Relaxed structures from a DFT study of the 180° domain wall on (10-10) in wurtzite Al0.500Sc0.500N

They can include metastable forms and reference structures, such as a clean host or a free molecule. Learned potentials proposed many of the starting structures, and made any amorphous part.

The alloy with the wall at one place (54 Al, 108 N and 54 Sc atoms), relaxed in r2SCAN+rVV10:
216
Lattice="9.6507 0 0.0074 0 10.1441 -0.0055 0.0198 1.6781 26.3716" pbc="T T T"
N 2.662 2.333 0.895
N 2.394 5.852 0.945
Sc 4.696 5.933 0.867
N 7.313 5.865 0.919
N 7.437 9.064 0.899
Al 9.281 2.501 1.033
Sc 9.578 5.795 1.009
Al 9.353 9.192 1.008
Al 4.601 9.26 0.986
Sc 4.792 2.357 1.055
N 2.674 9.347 1.069
N 7.289 2.578 1.17
N 0.102 0.775 1.757
Al 2.079 0.797 1.812
N 5.046 7.663 1.849
Al 6.973 7.531 1.871
Sc 7.142 0.639 2.016
Sc 2.301 4.071 1.996
N 4.986 4.222 1.956
Al 6.931 4.274 1.963
Sc 2.23 7.6 2.048
N 0.125 7.655 2.012
N 5.075 0.591 2.056
N 0.164 3.99 2.05
N 2.468 0.816 3.725
Al 4.471 0.75 3.822
N 7.364 4.375 3.839
Al 9.301 7.523 3.846
N 7.322 7.555 3.849
Sc 9.64 0.71 3.887
Al 9.318 4.222 3.873
Sc 4.795 7.521 3.911
N 7.566 0.558 4.017
Sc 4.759 4.228 4.01
N 2.751 7.39 4.035
N 2.684 4.277 4.05
N 0.228 5.872 4.62
N 4.959 2.307 4.767
Sc 7.148 2.421 4.788
N 0.292 9.011 4.788
N 4.921 9.363 4.845
N 0.036 2.622 4.91
Al 2.148 5.855 4.868
Al 7.023 5.945 4.94
Sc 2.368 9.167 4.934
Al 6.903 9.2 4.875
Sc 2.219 2.533 4.956
N 5.156 5.915 5.152
Sc 9.618 5.863 6.737
N 7.248 9.043 6.744
N 7.408 2.483 6.805
Al 9.35 2.491 6.803
N 7.558 6.021 6.755
Sc 9.451 9.151 6.767
Sc 4.704 2.441 6.85
N 2.514 5.816 6.859
Al 4.477 5.84 6.893
Sc 4.723 9.164 6.933
N 2.578 2.424 7.038
N 2.563 9.256 7.058
N 0.092 0.868 7.732
N 0.174 4.04 7.731
Al 2.107 4.099 7.836
N 5.018 4.277 7.751
Sc 7.111 4.258 7.782
N 0.361 7.543 7.815
Al 6.926 7.472 7.799
N 5.132 0.749 7.871
Sc 7.185 0.73 7.868
Al 2.066 0.786 7.884
Al 2.218 7.535 7.883
N 4.987 7.317 7.973
N 7.452 7.653 9.63
Sc 4.599 0.731 9.805
N 2.416 0.757 9.82
N 2.429 4.147 9.767
N 7.388 4.079 9.842
Sc 9.527 4.084 9.812
Sc 4.603 4.217 9.766
N 2.562 7.499 9.806
Al 4.503 7.457 9.814
Sc 9.53 7.573 9.786
Sc 9.547 0.752 9.893
N 7.407 0.764 9.965
N 5.055 9.045 10.622
N 5.1 2.491 10.692
Al 6.951 9.188 10.657
Al 2.13 2.48 10.785
Al 6.987 2.457 10.755
N 0.241 5.838 10.754
Al 2.163 5.834 10.762
Sc 7.042 5.896 10.8
Al 2.164 9.159 10.796
N 4.902 5.952 10.93
N 0.248 2.426 10.966
N 0.296 9.207 10.966
N 7.388 9.162 12.511
N 2.668 2.569 12.579
N 7.366 2.571 12.639
N 2.619 9.052 12.631
Al 9.31 2.425 12.735
Sc 4.743 2.545 12.685
N 2.481 5.821 12.721
Sc 4.73 9.039 12.677
Al 9.335 9.244 12.723
N 7.551 5.706 12.765
Sc 9.597 5.761 12.763
Al 4.482 5.862 12.816
N 0.263 3.922 13.602
Al 2.163 4.06 13.611
Al 6.99 4.171 13.611
Al 2.055 7.536 13.58
Sc 2.307 10.924 13.574
N 4.92 10.871 13.62
N 5.055 4.304 13.725
Sc 7.251 7.482 13.737
N 0.03 7.678 13.721
Sc 7.155 10.881 13.666
N 9.644 10.9 13.734
N 5.088 7.343 13.781
N 2.13 7.461 15.42
N 2.312 4.004 15.501
N 7.206 4.071 15.49
Sc 0.112 4.003 15.621
Al 5.182 4.17 15.602
Al 5.193 7.487 15.645
Al 0.227 7.556 15.623
N 6.997 10.732 15.713
Al 0.316 10.928 15.684
Sc 4.88 10.852 15.656
N 2.324 11.069 15.667
N 7.13 7.672 15.827
Sc 2.651 5.781 16.468
N 4.864 5.805 16.486
N 9.566 5.906 16.528
N 4.546 9.003 16.496
Sc 2.495 9.142 16.519
Al 2.776 2.557 16.601
Sc 7.426 5.815 16.628
N 9.602 9.237 16.605
Sc 7.343 2.347 16.689
N 9.428 2.251 16.726
N 4.757 2.616 16.67
Al 7.643 9.264 16.654
N 2.16 2.612 18.401
Al 0.29 2.411 18.541
Al 0.281 9.225 18.549
N 2.201 9.167 18.533
Sc 5.077 9.248 18.465
N 7.224 9.374 18.512
Al 5.144 2.44 18.577
Sc 0.21 5.734 18.576
N 2.371 5.712 18.567
Sc 5.026 5.713 18.585
N 7.216 5.615 18.721
N 7.042 2.384 18.767
Sc 2.529 10.953 19.449
N 4.582 11.005 19.391
N 4.568 3.944 19.475
Al 2.695 4.077 19.469
Sc 7.465 7.553 19.545
N 9.631 7.594 19.525
N 9.604 10.895 19.518
N 9.473 3.927 19.619
Al 7.582 3.96 19.646
Sc 2.605 7.491 19.608
N 4.793 7.535 19.568
Al 7.632 10.913 19.568
Al 0.339 4.025 21.442
N 2.275 4.171 21.355
Al 0.354 10.832 21.414
N 7.134 10.843 21.437
Sc 5.011 3.941 21.484
N 7.109 3.872 21.489
N 2.278 10.698 21.507
Sc 5.002 10.869 21.463
Sc 0.21 7.471 21.596
Sc 5.043 7.529 21.609
N 7.213 7.58 21.607
N 2.374 7.453 21.723
N 9.617 2.345 22.309
N 9.41 9.333 22.333
Al 7.655 2.287 22.364
Al 2.712 5.7 22.434
N 4.662 5.707 22.417
Al 7.541 9.259 22.43
Sc 2.498 2.387 22.526
Sc 7.458 5.694 22.497
Al 2.744 9.171 22.531
N 9.558 5.544 22.558
N 4.582 2.315 22.666
N 4.651 9.248 22.663
N 7.236 2.229 24.293
N 2.365 5.54 24.343
Sc 0.099 9.209 24.343
N 2.132 9.246 24.268
Al 5.257 2.26 24.4
Al 0.369 5.621 24.417
Sc 4.908 5.807 24.422
N 7.203 9.158 24.405
Sc 0.066 2.479 24.483
N 2.138 2.525 24.529
N 6.986 5.934 24.491
Al 5.21 9.241 24.456
Sc 2.452 7.485 25.244
N 4.564 7.672 25.226
N 4.87 3.882 25.33
N 9.591 7.304 25.256
Al 7.59 7.465 25.343
Al 2.827 3.986 25.385
Sc 7.27 4.138 25.424
Al 7.532 10.791 25.383
Sc 2.593 10.896 25.391
N 4.837 10.859 25.422
N 9.39 4.25 25.527
N 9.536 10.858 25.529

The alloy with the wall at one place (54 Al, 108 N and 54 Sc atoms), relaxed in r2SCAN+rVV10:
216
Lattice="9.6507 0 -0.0094 0 10.1441 -0.0043 -0.0265 1.6813 26.3643" pbc="T T T"
N 2.631 2.467 0.761
N 7.519 9.161 0.822
Al 4.549 2.389 0.927
N 2.387 9.07 0.884
Sc 9.635 9.139 0.924
Al 9.337 2.557 1.038
N 7.369 5.711 1.007
Al 9.358 5.766 1.044
Sc 4.742 5.889 1.021
Al 4.438 9.209 0.97
N 2.629 5.979 1.086
N 7.43 2.545 1.16
N 4.815 0.726 1.818
N 5.021 3.974 1.815
Sc 7.033 0.687 1.902
Sc 2.25 0.787 1.875
N 0.116 0.884 1.856
Sc 2.22 4.144 1.892
Al 6.94 4.128 1.957
N 0.106 4.169 1.998
Al 2.079 7.501 2.003
Sc 7.137 7.549 2.009
N 5.032 7.741 1.989
N 0.123 7.336 2.093
N 7.298 4.291 3.845
Al 4.518 7.584 3.816
N 2.618 7.664 3.818
Sc 4.638 0.642 3.924
Sc 9.485 0.661 3.904
N 2.679 4.087 3.866
Sc 4.748 4.117 3.857
Al 9.266 4.215 3.856
N 7.337 0.539 3.998
N 2.428 0.63 3.968
Al 9.372 7.406 3.991
N 7.507 7.465 4.066
N 5.001 5.989 4.725
N 9.633 2.57 4.799
Sc 2.246 5.824 4.832
N 5.099 9.025 4.818
Sc 2.187 2.442 4.923
Sc 7.132 2.442 4.924
N 0.113 5.76 4.873
Al 6.921 5.889 4.859
Al 6.977 9.033 4.92
Al 2.087 9.148 4.895
N 4.959 2.395 4.972
N 0.198 8.992 4.96
Al 9.27 5.805 6.724
N 2.589 9.262 6.727
N 2.693 5.628 6.825
Sc 4.754 5.745 6.828
N 7.293 5.754 6.81
N 7.366 8.924 6.803
Al 9.303 8.976 6.783
Sc 4.704 9.124 6.821
Sc 9.551 2.468 6.906
Sc 4.563 2.394 6.985
N 7.448 2.557 6.957
N 2.317 2.342 7.058
N 0.152 7.383 7.633
N 0.2 4.33 7.727
Sc 2.246 7.447 7.741
Al 2.001 0.558 7.821
N 5.166 0.674 7.803
Sc 7.218 0.676 7.807
Al 2.09 4.151 7.796
Al 6.975 4.123 7.889
Al 6.933 7.373 7.863
N 0.021 10.587 7.863
N 5.106 4.098 7.981
N 4.979 7.424 7.996
N 2.599 4.13 9.593
N 2.584 10.615 9.627
Al 4.514 4.141 9.733
Sc 9.46 4.157 9.744
N 7.415 7.263 9.705
Sc 9.5 7.405 9.726
Sc 4.716 10.755 9.749
Al 9.327 0.673 9.772
N 7.356 4.124 9.781
Al 4.506 7.473 9.808
N 2.53 7.593 9.798
N 7.383 0.829 9.886
N 0.181 2.286 10.521
Sc 2.283 2.326 10.556
N 4.964 2.532 10.635
Al 6.96 2.494 10.687
Al 6.855 5.719 10.673
N 4.82 5.792 10.738
N 5.081 8.976 10.72
Al 2.077 9.16 10.704
Sc 2.373 5.809 10.816
Sc 7.179 9.121 10.819
N 0.06 9.263 10.815
N 0.242 5.776 10.893
Sc -0.003 2.429 12.597
N 2.135 2.457 12.592
N 6.935 5.62 12.572
N 2.271 9.045 12.621
Sc 4.995 2.506 12.695
N 7.279 2.466 12.679
Al 5.019 5.751 12.697
Al 0.29 5.898 12.749
Al 0.264 9.123 12.719
Sc 4.842 9.195 12.742
N 2.189 5.953 12.863
N 6.967 9.364 12.874
N 9.341 7.519 13.464
N 4.516 4.229 13.62
Al 7.564 4.176 13.641
Sc 7.267 7.437 13.598
Sc 2.438 4.134 13.729
N 9.506 4.285 13.706
N 4.697 7.339 13.739
Al 2.721 7.485 13.69
Sc 2.386 10.907 13.683
Al 7.547 10.926 13.716
N 4.438 10.98 13.658
N 9.549 10.728 13.761
N 2.087 7.576 15.447
N 7.091 4.181 15.531
Sc 0.028 7.546 15.529
N 7.001 11.121 15.523
Al 0.226 4.093 15.605
Sc 4.975 4.208 15.614
Al 5.118 7.453 15.621
Sc 4.891 11.002 15.633
N 7.117 7.366 15.689
Al 0.267 10.977 15.68
N 2.142 4.019 15.784
N 2.201 11.091 15.785
N 9.355 2.472 16.391
N 4.647 9.096 16.413
Al 7.469 2.549 16.483
N 9.502 5.705 16.521
Sc 7.371 9.296 16.545
Al 7.546 5.726 16.572
Sc 2.454 5.869 16.615
N 4.525 5.965 16.551
Sc 2.458 9.22 16.602
N 9.588 9.371 16.693
Al 2.648 2.508 16.775
N 4.528 2.566 16.798
N 7.048 2.6 18.413
N 7.086 5.718 18.427
Sc 0.08 2.436 18.486
Sc 4.819 9.212 18.494
N 6.878 9.223 18.483
N 2.177 2.468 18.644
Al 5.107 2.521 18.564
Sc 4.907 5.739 18.561
Sc 0.155 5.842 18.589
Al 0.311 9.252 18.607
N 2.324 5.806 18.782
N 2.305 9.216 18.768
N 4.633 11.062 19.433
N 9.319 4.137 19.533
Al 7.442 4.174 19.468
Sc 7.33 7.528 19.511
N 9.423 7.67 19.458
N 9.409 10.799 19.476
Sc 7.311 10.91 19.5
Al 2.675 4.058 19.643
N 4.633 7.487 19.585
Al 2.688 11 19.558
N 4.582 3.961 19.661
Al 2.68 7.496 19.675
N 7.015 4.307 21.363
Sc 0.104 4.133 21.533
N 2.208 4.064 21.508
Al 5.091 4.143 21.469
Sc 0.106 7.522 21.549
N 7.023 10.764 21.549
Sc 0.179 10.902 21.514
Sc 4.881 10.929 21.491
N 2.383 10.98 21.496
N 2.266 7.502 21.556
Sc 4.995 7.477 21.58
N 7.16 7.533 21.645
N 4.475 5.656 22.324
Al 2.611 5.733 22.399
Al 2.626 9.232 22.44
N 9.293 2.438 22.493
Al 2.744 2.512 22.51
Sc 7.236 2.455 22.5
Al 7.492 5.838 22.473
N 4.482 9.219 22.464
Al 7.5 9.218 22.534
N 4.731 2.586 22.613
N 9.414 9.208 22.619
N 9.394 5.819 22.679
N 6.902 5.815 24.235
N 2.27 5.661 24.315
Sc 4.83 5.764 24.338
N 2.216 9.348 24.301
N 2.223 2.462 24.357
Al 0.301 9.204 24.406
Sc 4.913 9.317 24.437
N 7.013 9.319 24.356
Al 5.098 2.396 24.532
Sc 0.107 2.516 24.474
Al 0.304 5.785 24.492
N 7.029 2.313 24.57
N 9.484 10.772 25.245
Al 2.701 4.049 25.275
Sc 7.379 7.508 25.281
Al 7.563 10.826 25.322
Al 2.554 10.948 25.298
N 4.716 3.991 25.42
N 0.007 7.516 25.437
Sc 2.424 7.548 25.394
N 4.604 7.535 25.361
Sc 7.24 4.187 25.456
N 9.4 4.325 25.508
N 4.456 11.05 25.464

The alloy with the wall at one place (54 Al, 108 N and 54 Sc atoms), relaxed in r2SCAN+rVV10:
216
Lattice="9.6507 0 0 0 10.1441 0 -0.0523 1.6703 26.3649" pbc="T T T"
N 2.634 2.473 0.76
N 7.521 9.164 0.818
Al 4.551 2.395 0.926
N 2.391 9.074 0.883
Sc 9.638 9.145 0.93
Al 9.339 2.562 1.045
N 7.37 5.717 1.009
Sc 4.745 5.894 1.023
Al 4.439 9.211 0.973
Al 9.359 5.771 1.054
N 2.631 5.984 1.087
N 7.431 2.551 1.158
N 4.811 0.731 1.82
N 0.123 0.889 1.849
N 5.021 3.979 1.817
Sc 7.024 0.691 1.893
Sc 2.256 0.792 1.875
Sc 2.22 4.149 1.891
Al 6.939 4.132 1.957
N 0.105 4.173 1.996
Al 2.079 7.506 2.003
Sc 7.139 7.556 2.009
N 5.033 7.745 1.996
N 0.121 7.345 2.091
N 7.29 4.295 3.848
Al 4.514 7.592 3.823
N 2.615 7.67 3.818
Sc 4.633 0.648 3.931
Sc 9.483 0.665 3.9
N 2.676 4.093 3.867
Sc 4.745 4.122 3.86
Al 9.262 4.219 3.863
N 7.33 0.543 3.984
N 2.427 0.634 3.973
Al 9.37 7.416 3.996
N 7.501 7.475 4.071
N 4.979 5.994 4.742
N 9.628 2.567 4.796
Sc 2.256 5.831 4.837
Al 6.896 5.898 4.849
N 5.09 9.033 4.827
Sc 2.192 2.449 4.924
Sc 7.115 2.433 4.921
N 0.122 5.77 4.852
Al 6.966 9.05 4.917
Al 2.088 9.15 4.898
N 4.946 2.404 4.983
N 0.197 9.001 4.962
Al 9.245 5.816 6.69
N 2.589 9.248 6.736
N 2.667 5.623 6.846
N 7.29 5.761 6.782
N 7.356 8.967 6.799
Al 9.291 8.995 6.789
Sc 4.709 9.12 6.843
Sc 9.524 2.424 6.889
Sc 4.745 5.741 6.865
Sc 4.571 2.428 7.013
N 7.426 2.516 6.957
N 2.315 2.359 7.066
N 0.077 4.299 7.642
N 0.054 7.381 7.638
Al 2.036 0.567 7.784
N 5.108 0.686 7.818
Al 7.052 4.123 7.847
Al 2.001 4.159 7.769
Sc 2.193 7.444 7.764
Al 6.998 7.386 7.807
Sc 7.214 0.678 7.89
N 0.037 10.574 7.883
N 5.163 4.113 8.011
N 5.025 7.42 7.993
N 2.081 4.207 9.612
Sc -0.015 4.17 9.711
N 2.295 10.647 9.699
Sc 4.854 0.732 9.802
N 7.236 4.101 9.839
N 7.19 7.341 9.769
Al 5.203 7.372 9.845
Sc 9.605 7.527 9.785
N 2.087 7.583 9.79
Al 0.297 10.716 9.815
N 6.971 0.857 9.941
Al 5.203 4.164 9.856
N 9.522 2.254 10.562
Sc 2.455 2.464 10.589
Al 7.592 2.398 10.727
N 4.562 2.614 10.652
Sc 2.574 5.841 10.725
N 4.681 8.962 10.718
Al 2.707 9.052 10.705
Al 7.517 5.731 10.831
N 4.735 5.786 10.765
N 9.417 5.807 10.94
Sc 7.312 9.25 10.888
N 9.413 9.308 10.901
N 2.087 2.471 12.6
Sc 5.094 2.518 12.629
N 6.981 5.623 12.632
N 2.314 9.045 12.612
Sc 0.031 2.428 12.675
N 7.353 2.463 12.707
Al 5.087 5.742 12.661
Al 0.26 5.914 12.739
N 2.137 5.963 12.745
Al 0.326 9.124 12.686
Sc 4.838 9.201 12.789
N 6.921 9.382 12.907
N 9.358 7.546 13.489
N 4.458 0.883 13.637
N 4.547 4.222 13.582
Sc 7.287 7.459 13.625
Sc 2.463 4.163 13.679
Al 7.603 4.176 13.693
N 9.53 4.305 13.745
N 4.705 7.314 13.731
Al 2.723 7.452 13.654
Sc 2.41 10.923 13.672
Al 7.586 10.917 13.747
N 9.58 10.709 13.795
N 2.115 7.544 15.424
Sc 0.055 7.538 15.532
N 7.023 11.118 15.54
Al 0.272 4.091 15.613
Sc 4.977 4.197 15.593
N 7.098 4.17 15.552
Al 5.126 7.438 15.616
Sc 4.909 11.008 15.621
N 7.131 7.357 15.7
Al 0.3 10.965 15.689
N 2.189 4.015 15.754
N 2.235 11.08 15.782
N 9.385 2.468 16.401
N 4.665 9.092 16.395
Al 7.492 2.546 16.494
N 9.526 5.694 16.542
Sc 7.391 9.289 16.549
Al 7.565 5.716 16.581
Sc 2.476 5.857 16.618
N 4.544 5.951 16.551
Sc 2.483 9.202 16.584
N 9.617 9.36 16.705
Al 2.674 2.503 16.767
N 4.552 2.56 16.796
N 7.069 2.596 18.421
N 7.106 5.714 18.434
Sc 0.101 2.434 18.488
Sc 4.833 9.21 18.485
N 6.892 9.219 18.482
N 2.197 2.468 18.636
Al 5.126 2.517 18.563
Sc 4.928 5.733 18.56
Sc 0.174 5.839 18.597
Al 0.336 9.246 18.606
N 2.343 5.801 18.784
N 2.329 9.21 18.757
N 4.649 11.057 19.429
N 9.337 4.132 19.548
Al 7.461 4.17 19.474
Sc 7.345 7.527 19.512
N 9.44 7.67 19.47
N 9.43 10.794 19.484
Sc 7.33 10.905 19.5
Al 2.693 4.055 19.643
N 4.651 7.485 19.58
Al 2.705 10.997 19.551
N 4.599 3.956 19.661
Al 2.699 7.493 19.672
N 7.028 4.306 21.367
Sc 0.118 4.133 21.536
N 2.223 4.063 21.508
Al 5.104 4.142 21.47
Sc 0.121 7.523 21.549
N 7.036 10.763 21.547
Sc 0.194 10.901 21.513
Sc 4.894 10.928 21.488
N 2.397 10.979 21.491
N 2.281 7.503 21.553
Sc 5.008 7.477 21.578
N 7.172 7.533 21.644
N 4.487 5.656 22.323
Al 2.623 5.734 22.398
Al 2.639 9.232 22.438
N 9.304 2.436 22.503
Al 2.757 2.511 22.509
Sc 7.247 2.454 22.5
Al 7.504 5.839 22.474
N 4.494 9.219 22.462
Al 7.511 9.218 22.533
N 4.742 2.585 22.613
N 9.425 9.208 22.627
N 9.404 5.82 22.689
N 6.909 5.82 24.234
N 2.279 5.665 24.314
Sc 4.837 5.767 24.338
N 2.225 9.35 24.299
N 2.231 2.463 24.356
Al 0.309 9.206 24.405
Sc 4.92 9.319 24.437
N 7.02 9.321 24.354
Al 5.105 2.397 24.532
Sc 0.116 2.519 24.474
Al 0.312 5.788 24.493
N 7.036 2.316 24.57
Al 2.708 4.052 25.273
Sc 7.382 7.512 25.282
Al 7.569 10.829 25.319
N 9.49 10.774 25.252
Al 2.561 10.95 25.297
N 4.722 3.994 25.42
N 0.013 7.519 25.438
N 4.612 7.538 25.363
Sc 2.431 7.551 25.394
Sc 7.246 4.19 25.453
N 9.405 4.328 25.516
N 4.463 11.052 25.466

The alloy with the wall at one place (54 Al, 108 N and 54 Sc atoms), relaxed in r2SCAN+rVV10:
216
Lattice="9.6507 0 0 0 10.1441 0 -0.0523 1.6703 26.3649" pbc="T T T"
N 2.635 2.47 0.764
N 7.524 9.162 0.825
Al 4.554 2.393 0.93
N 2.392 9.073 0.887
Sc 9.639 9.142 0.937
N 7.373 5.714 1.012
Sc 4.747 5.892 1.026
Al 4.442 9.212 0.974
Al 9.34 2.561 1.051
Al 9.362 5.769 1.059
N 2.634 5.982 1.091
N 7.433 2.549 1.163
N 4.819 0.729 1.822
N 5.023 3.977 1.82
Sc 7.035 0.69 1.903
Sc 2.253 0.79 1.877
N 0.119 0.887 1.858
Sc 2.223 4.147 1.895
Al 6.942 4.131 1.961
N 0.109 4.172 2.002
Al 2.082 7.505 2.007
Sc 7.141 7.552 2.013
N 5.035 7.745 1.993
N 0.126 7.339 2.1
N 7.298 4.295 3.849
Al 4.517 7.588 3.818
N 2.617 7.669 3.823
Sc 4.638 0.646 3.927
Sc 9.484 0.667 3.915
N 2.678 4.091 3.87
Sc 4.747 4.12 3.861
Al 9.266 4.219 3.87
N 7.336 0.543 4.002
N 2.428 0.633 3.971
Al 9.372 7.412 4.008
N 7.508 7.471 4.071
N 5.001 5.994 4.724
N 9.633 2.574 4.811
Sc 2.241 5.828 4.834
N 5.099 9.029 4.821
Sc 2.19 2.445 4.928
Sc 7.126 2.446 4.925
N 0.111 5.763 4.882
Al 6.922 5.893 4.862
Al 6.976 9.038 4.925
Al 2.084 9.154 4.899
N 4.951 2.398 4.981
N 0.195 8.999 4.968
Al 9.268 5.81 6.744
N 2.583 9.271 6.733
N 2.683 5.636 6.828
Sc 4.747 5.758 6.823
N 7.294 5.76 6.811
N 7.362 8.93 6.81
Al 9.298 8.987 6.801
Sc 4.699 9.127 6.822
Sc 9.544 2.474 6.911
Sc 4.559 2.401 6.997
N 7.439 2.565 6.957
N 2.31 2.349 7.066
N 0.15 7.392 7.639
N 0.189 4.33 7.75
Sc 2.242 7.457 7.745
Al 1.987 0.564 7.83
N 5.154 0.672 7.809
Sc 7.21 0.686 7.811
Al 2.081 4.159 7.8
Al 6.97 4.132 7.89
Al 6.935 7.372 7.864
N 0.01 10.607 7.883
N 5.103 4.119 7.97
N 4.975 7.429 8.005
N 2.604 4.138 9.592
N 2.547 10.613 9.646
Al 4.517 4.162 9.721
N 7.436 7.249 9.7
Sc 9.511 7.411 9.74
Sc 4.677 10.732 9.749
Al 9.312 0.69 9.812
N 7.339 4.118 9.784
Sc 9.432 4.132 9.774
Al 4.499 7.46 9.815
N 2.51 7.598 9.805
N 7.372 0.837 9.885
N 4.94 2.519 10.549
N 0.166 2.284 10.634
Sc 2.25 2.332 10.552
Al 6.888 2.49 10.685
Al 6.857 5.719 10.7
N 5.101 8.955 10.728
Al 2.022 9.164 10.747
Sc 2.33 5.807 10.809
N 4.881 5.796 10.774
Sc 7.151 9.109 10.769
N 0.035 9.268 10.835
N 0.274 5.758 10.899
N 7.424 5.611 12.528
N 2.525 2.449 12.587
Sc 4.668 2.501 12.574
Al 9.323 5.729 12.65
N 2.506 9.047 12.577
Sc 9.432 2.404 12.705
N 7.185 2.463 12.655
Al 4.558 5.886 12.741
Sc 4.634 9.024 12.717
Al 9.318 9.273 12.741
N 2.685 5.994 12.826
N 7.376 9.363 12.843
N 9.604 7.488 13.444
Al 1.941 7.525 13.541
Al 6.896 4.142 13.596
N 4.915 4.258 13.578
Sc 7.22 7.408 13.631
Sc 2.34 10.847 13.643
N 4.833 10.882 13.61
N 0.172 4.227 13.697
Sc 2.31 4.179 13.69
Al 6.833 10.978 13.658
N 5.151 7.331 13.756
N 0.194 10.773 13.768
N 2.03 7.567 15.42
N 6.953 0.991 15.539
N 7.062 4.183 15.537
Al 0.279 4.079 15.588
Sc -0.03 7.533 15.59
Al 5.195 7.461 15.627
Sc 4.923 4.219 15.655
N 7.248 7.389 15.744
Al 0.337 10.989 15.654
Sc 4.829 10.99 15.682
N 2.248 4.029 15.768
N 2.326 11.082 15.77
N 9.39 2.468 16.381
N 4.657 9.074 16.422
Al 7.483 2.552 16.457
N 9.53 5.659 16.541
Al 7.572 5.695 16.584
Sc 2.47 5.899 16.594
N 4.543 6 16.554
Sc 2.464 9.184 16.585
Sc 7.407 9.35 16.553
N -0.024 9.409 16.704
Al 2.68 2.512 16.791
N 4.549 2.573 16.831
N 7.083 2.596 18.414
N 7.096 5.71 18.432
Sc 0.082 2.434 18.482
Sc 4.832 9.209 18.499
N 6.894 9.23 18.486
N 2.181 2.467 18.645
Al 5.14 2.521 18.58
Sc 4.916 5.742 18.566
Sc 0.187 5.83 18.596
Al 0.337 9.261 18.61
N 2.349 5.805 18.776
N 2.326 9.213 18.763
N 4.649 11.062 19.439
Al 7.461 4.173 19.475
Sc 7.35 7.528 19.499
N 9.444 7.669 19.453
N 9.427 10.8 19.496
Sc 7.328 10.909 19.511
Al 2.691 4.055 19.645
N 9.337 4.134 19.551
N 4.648 7.486 19.59
Al 2.703 11 19.557
N 4.598 3.959 19.669
Al 2.696 7.497 19.677
N 7.029 4.306 21.369
Sc 0.118 4.133 21.54
N 2.223 4.066 21.51
Al 5.105 4.145 21.475
Sc 0.115 7.524 21.545
Sc 0.197 10.905 21.521
Sc 4.892 10.93 21.497
N 2.399 10.981 21.497
N 2.275 7.503 21.555
Sc 5.017 7.478 21.582
N 7.181 7.534 21.638
N 7.034 10.766 21.558
N 4.487 5.66 22.326
Al 2.623 5.737 22.4
Al 2.638 9.23 22.442
N 9.304 2.439 22.51
Al 2.757 2.515 22.514
Sc 7.247 2.456 22.507
Al 7.507 5.84 22.474
N 4.494 9.217 22.467
Al 7.513 9.219 22.536
N 4.742 2.588 22.619
N 9.427 9.208 22.63
N 9.407 5.823 22.69
N 6.911 5.82 24.235
N 2.28 5.665 24.317
Sc 4.838 5.767 24.341
N 2.226 9.349 24.303
N 2.231 2.464 24.36
Al 0.31 9.205 24.409
Sc 4.922 9.319 24.441
N 7.022 9.32 24.358
Al 5.106 2.398 24.537
Sc 0.116 2.519 24.481
Al 0.313 5.789 24.495
N 7.037 2.316 24.577
Al 2.71 4.052 25.277
Sc 7.386 7.51 25.285
Al 7.571 10.828 25.325
N 9.492 10.773 25.258
Al 2.561 10.95 25.3
N 4.724 3.994 25.424
N 0.014 7.519 25.442
N 4.613 7.537 25.366
Sc 2.431 7.551 25.398
Sc 7.247 4.191 25.458
N 9.406 4.33 25.521
N 4.463 11.052 25.468
